Relaxed crystal structures

EuVO4 (I41/a), relaxed in r2SCAN:
{"group": "I4_1/a", "origin": 2, "cell": {"a": 5.095, "c": 11.394}, "sites": [["Eu", "4a", 0, 0.25, 0.125], ["V", "4b", 0, 0.25, 0.625], ["O", "16f", 0.1405, 0.0009, 0.7055]]}

CeVO4 (I41/a), relaxed in r2SCAN:
{"group": "I4_1/a", "origin": 2, "cell": {"a": 5.166, "c": 11.785}, "sites": [["Ce", "4a", 0, 0.25, 0.125], ["V", "4b", 0, 0.25, 0.625], ["O", "16f", 0.1322, 0.0014, 0.7029]]}

LaVO4 (I41/a), no spin, relaxed in r2SCAN:
{"group": "I4_1/a", "origin": 2, "cell": {"a": 5.199, "c": 11.951}, "sites": [["La", "4a", 0, 0.25, 0.125], ["V", "4b", 0, 0.25, 0.625], ["O", "16f", 0.1269, 0.0022, 0.7025]]}

ScAsO4 (I41/a), no spin, relaxed in r2SCAN:
{"group": "I4_1/a", "origin": 2, "cell": {"a": 4.804, "c": 10.735}, "sites": [["Sc", "4a", 0, 0.25, 0.125], ["As", "4b", 0, 0.25, 0.625], ["O", "16f", 0.1635, -0.009, 0.7048]]}

YbVO4 (P4/nbm), relaxed in r2SCAN:
{"group": "P4/nbm", "origin": 2, "cell": {"a": 5.347, "c": 4.727}, "sites": [["Yb", "2a", 0.25, 0.25, 0], ["V", "2d", 0.75, 0.25, 0.5], ["O", "8m", 0.0768, 0.9232, 0.2597]]}
